Relaxed structures from a DFT study of SiH(CH3)2 adsorbed on Ru(0001)

They can include metastable forms and reference structures, such as a clean host or a free molecule. Learned potentials proposed many of the starting structures, and made any amorphous part.

A slab (C2H7Ru64Si), relaxed in rev-vdW-DF2 with the first 32 atoms held:
74
Lattice="10.8425 0 0 -5.4212 9.3898 0 0 0 25" pbc="T T F"
Ru 0 1.565 6
Ru 2.711 1.565 6
Ru 5.421 1.565 6
Ru 8.132 1.565 6
Ru -1.355 3.912 6
Ru 1.355 3.912 6
Ru 4.066 3.912 6
Ru 6.777 3.912 6
Ru -2.711 6.26 6
Ru 0 6.26 6
Ru 2.711 6.26 6
Ru 5.421 6.26 6
Ru -4.066 8.607 6
Ru -1.355 8.607 6
Ru 1.355 8.607 6
Ru 4.066 8.607 6
Ru 1.355 0.783 8.138
Ru 4.066 0.783 8.138
Ru 6.777 0.783 8.138
Ru 9.487 0.783 8.138
Ru 0 3.13 8.138
Ru 2.711 3.13 8.138
Ru 5.421 3.13 8.138
Ru 8.132 3.13 8.138
Ru -1.355 5.477 8.138
Ru 1.355 5.477 8.138
Ru 4.066 5.477 8.138
Ru 6.777 5.477 8.138
Ru -2.711 7.825 8.138
Ru 0 7.825 8.138
Ru 2.711 7.825 8.138
Ru 5.421 7.825 8.138
Ru 5.43 1.555 10.243
Ru 4.074 3.912 10.249
Ru 0.005 1.565 10.263
Ru 2.72 1.561 10.264
Ru 8.134 1.561 10.283
Ru -1.353 3.912 10.277
Ru 1.359 3.906 10.273
Ru 6.776 3.901 10.267
Ru -2.697 6.258 10.257
Ru 0.007 6.253 10.277
Ru 2.714 6.26 10.273
Ru 5.42 6.258 10.264
Ru -4.057 8.599 10.263
Ru -1.352 8.602 10.276
Ru 1.366 8.599 10.274
Ru 4.076 8.607 10.28
Ru 1.355 0.783 12.33
Ru 4.074 0.794 12.328
Ru 6.768 0.759 12.328
Ru 9.505 0.763 12.325
Ru 0.03 3.13 12.325
Ru 2.719 3.128 12.328
Ru -1.316 5.5 12.327
Ru 1.359 5.47 12.331
Ru 4.046 5.482 12.326
Ru -2.691 7.839 12.33
Ru 0 7.823 12.332
Ru 2.721 7.825 12.335
Ru 5.414 7.844 12.329
Ru 5.388 3.097 12.36
Ru 8.157 3.115 12.397
Ru 6.79 5.531 12.403
H 6.937 5.745 14.08
H 8.823 2.818 14.329
Si 6.404 4.037 14.303
C 8.012 3.252 14.988
H 7.712 2.398 15.617
H -2.3 4.007 15.59
H 4.484 4.996 15.575
C 5.366 4.394 15.836
H 5.02 3.443 16.27
H 5.958 4.932 16.594

A slab (C2H7Ru64Si), relaxed in rev-vdW-DF2 with the first 32 atoms held:
74
Lattice="10.8425 0 0 -5.4212 9.3898 0 0 0 25" pbc="T T F"
Ru 0 1.565 6
Ru 2.711 1.565 6
Ru 5.421 1.565 6
Ru 8.132 1.565 6
Ru -1.355 3.912 6
Ru 1.355 3.912 6
Ru 4.066 3.912 6
Ru 6.777 3.912 6
Ru -2.711 6.26 6
Ru 0 6.26 6
Ru 2.711 6.26 6
Ru 5.421 6.26 6
Ru -4.066 8.607 6
Ru -1.355 8.607 6
Ru 1.355 8.607 6
Ru 4.066 8.607 6
Ru 1.355 0.783 8.138
Ru 4.066 0.783 8.138
Ru 6.777 0.783 8.138
Ru 9.487 0.783 8.138
Ru 0 3.13 8.138
Ru 2.711 3.13 8.138
Ru 5.421 3.13 8.138
Ru 8.132 3.13 8.138
Ru -1.355 5.477 8.138
Ru 1.355 5.477 8.138
Ru 4.066 5.477 8.138
Ru 6.777 5.477 8.138
Ru -2.711 7.825 8.138
Ru 0 7.825 8.138
Ru 2.711 7.825 8.138
Ru 5.421 7.825 8.138
Ru 1.357 8.605 10.242
Ru 4.078 8.6 10.25
Ru 0.007 1.565 10.272
Ru 2.716 1.563 10.275
Ru 5.429 1.566 10.277
Ru 8.139 1.559 10.263
Ru -1.343 3.908 10.263
Ru 1.368 3.911 10.276
Ru 4.073 3.902 10.258
Ru 6.78 3.908 10.263
Ru -2.701 6.252 10.279
Ru 0.008 6.26 10.281
Ru 2.713 6.267 10.266
Ru 5.432 6.262 10.266
Ru -4.053 8.604 10.272
Ru -1.352 8.602 10.274
Ru 1.357 0.783 12.33
Ru 4.073 0.784 12.332
Ru 6.79 0.77 12.327
Ru 9.486 0.777 12.328
Ru -0.006 3.103 12.326
Ru 2.715 3.083 12.327
Ru 5.432 3.108 12.33
Ru 8.136 3.129 12.33
Ru -1.374 5.472 12.325
Ru 6.804 5.473 12.328
Ru -2.707 7.816 12.335
Ru -0.007 7.841 12.328
Ru 5.446 7.842 12.327
Ru 4.111 5.441 12.401
Ru 1.335 5.463 12.396
Ru 2.709 7.87 12.361
H 4.224 5.203 14.08
H 0.748 5.045 14.332
Si 3.017 6.52 14.307
C 1.528 5.53 14.993
H 1.914 4.694 15.599
H 0.94 6.221 15.618
H 4.83 7.672 15.572
C 3.856 7.237 15.838
H 3.226 8.036 16.259
H 4.004 6.463 16.607

A slab (C2H7Ru64Si), relaxed in rev-vdW-DF2 with the first 32 atoms held:
74
Lattice="10.8425 0 0 -5.4212 9.3898 0 0 0 25" pbc="T T F"
Ru 0 1.565 6
Ru 2.711 1.565 6
Ru 5.421 1.565 6
Ru 8.132 1.565 6
Ru -1.355 3.912 6
Ru 1.355 3.912 6
Ru 4.066 3.912 6
Ru 6.777 3.912 6
Ru -2.711 6.26 6
Ru 0 6.26 6
Ru 2.711 6.26 6
Ru 5.421 6.26 6
Ru -4.066 8.607 6
Ru -1.355 8.607 6
Ru 1.355 8.607 6
Ru 4.066 8.607 6
Ru 1.355 0.783 8.138
Ru 4.066 0.783 8.138
Ru 6.777 0.783 8.138
Ru 9.487 0.783 8.138
Ru 0 3.13 8.138
Ru 2.711 3.13 8.138
Ru 5.421 3.13 8.138
Ru 8.132 3.13 8.138
Ru -1.355 5.477 8.138
Ru 1.355 5.477 8.138
Ru 4.066 5.477 8.138
Ru 6.777 5.477 8.138
Ru -2.711 7.825 8.138
Ru 0 7.825 8.138
Ru 2.711 7.825 8.138
Ru 5.421 7.825 8.138
Ru 5.43 6.25 10.244
Ru 4.074 8.607 10.249
Ru -0.001 1.563 10.264
Ru 2.724 1.564 10.257
Ru 5.428 1.558 10.277
Ru 8.136 1.565 10.272
Ru -1.345 3.912 10.28
Ru 1.364 3.904 10.263
Ru 4.069 3.907 10.276
Ru 6.787 3.904 10.274
Ru -2.708 6.256 10.283
Ru 0.005 6.26 10.263
Ru 2.72 6.257 10.264
Ru -4.066 8.596 10.267
Ru -1.353 8.606 10.277
Ru 1.358 8.601 10.273
Ru 4.105 0.805 12.327
Ru 6.78 0.775 12.331
Ru 9.467 0.787 12.326
Ru -0.007 3.15 12.329
Ru 2.73 3.144 12.331
Ru 5.422 3.128 12.332
Ru 8.142 3.13 12.335
Ru -1.337 5.458 12.325
Ru 1.355 5.478 12.33
Ru 4.074 5.489 12.328
Ru 6.768 5.454 12.328
Ru 0.03 7.825 12.325
Ru 2.719 7.823 12.328
Ru 1.369 0.835 12.401
Ru -2.686 7.81 12.397
Ru 5.389 7.792 12.361
H 1.511 1.045 14.081
H -2.019 7.509 14.33
Si -4.437 8.73 14.306
C -2.829 7.945 14.99
H 9.918 0.32 15.576
H -3.129 7.094 15.621
H -2.298 8.702 15.59
C 5.367 9.092 15.839
H 5.001 8.146 16.267
H 0.541 0.226 16.603

A slab (C2H7Ru64Si), relaxed in rev-vdW-DF2 with the first 32 atoms held:
74
Lattice="10.8425 0 0 -5.4212 9.3898 0 0 0 25" pbc="T T F"
Ru 0 1.565 6
Ru 2.711 1.565 6
Ru 5.421 1.565 6
Ru 8.132 1.565 6
Ru -1.355 3.912 6
Ru 1.355 3.912 6
Ru 4.066 3.912 6
Ru 6.777 3.912 6
Ru -2.711 6.26 6
Ru 0 6.26 6
Ru 2.711 6.26 6
Ru 5.421 6.26 6
Ru -4.066 8.607 6
Ru -1.355 8.607 6
Ru 1.355 8.607 6
Ru 4.066 8.607 6
Ru 1.355 0.783 8.138
Ru 4.066 0.783 8.138
Ru 6.777 0.783 8.138
Ru 9.487 0.783 8.138
Ru 0 3.13 8.138
Ru 2.711 3.13 8.138
Ru 5.421 3.13 8.138
Ru 8.132 3.13 8.138
Ru -1.355 5.477 8.138
Ru 1.355 5.477 8.138
Ru 4.066 5.477 8.138
Ru 6.777 5.477 8.138
Ru -2.711 7.825 8.138
Ru 0 7.825 8.138
Ru 2.711 7.825 8.138
Ru 5.421 7.825 8.138
Ru 2.713 1.555 10.244
Ru 4.071 3.915 10.25
Ru 0.01 1.561 10.281
Ru 5.426 1.562 10.265
Ru 8.14 1.564 10.262
Ru -1.344 3.911 10.276
Ru 1.369 3.901 10.267
Ru 6.788 3.907 10.273
Ru -2.704 6.253 10.277
Ru 0.001 6.26 10.255
Ru 2.724 6.258 10.265
Ru 5.431 6.259 10.27
Ru -4.062 8.602 10.272
Ru -1.344 8.601 10.278
Ru 1.36 8.6 10.262
Ru 4.069 8.607 10.28
Ru 1.368 0.759 12.328
Ru 4.065 0.795 12.327
Ru 6.779 0.783 12.331
Ru 9.476 0.762 12.325
Ru 5.419 3.127 12.327
Ru 8.11 3.131 12.325
Ru -1.386 5.497 12.325
Ru 4.095 5.484 12.326
Ru 6.779 5.47 12.331
Ru -2.704 7.824 12.331
Ru -0.01 7.838 12.33
Ru 2.724 7.847 12.329
Ru 5.421 7.825 12.334
Ru -0.02 3.115 12.399
Ru 2.752 3.098 12.359
Ru 1.35 5.53 12.404
H 1.199 5.746 14.081
H -0.678 2.814 14.333
Si 1.736 4.039 14.305
C 0.133 3.247 14.994
H 0.436 2.392 15.619
H -0.398 3.999 15.599
H 3.645 5.025 15.573
C 2.778 4.402 15.836
H 3.149 3.457 16.26
H 2.182 4.921 16.603
